Relaxed structures from a DFT study of the gas-phase abstraction TiBr4 + H → TiBr3 + HBr

They can include metastable forms and fragments. Learned potentials proposed many of the starting structures.

The products' complex (4 Br, 1 H and 1 Ti atoms, doublet), relaxed in ωB97X-D3(BJ):
6
pbc="F F F"
Ti -0.317 -0.054 -0.682
Br -0.172 -2.13 0.522
Br -2.46 0.904 -0.755
Br 0.824 1.182 1.336
Br 1.246 0.19 -2.419
H 0.88 -0.091 1.997

The reactants' complex (4 Br, 1 H and 1 Ti atoms, doublet), relaxed in ωB97X-D3(BJ):
6
pbc="F F F"
Ti -0.058 -0.625 -0.142
Br -0.947 -0.25 1.944
Br -1.187 0.636 -1.698
Br -0.265 -2.853 -0.67
Br 2.166 -0.041 -0.151
H 0.29 3.132 0.718
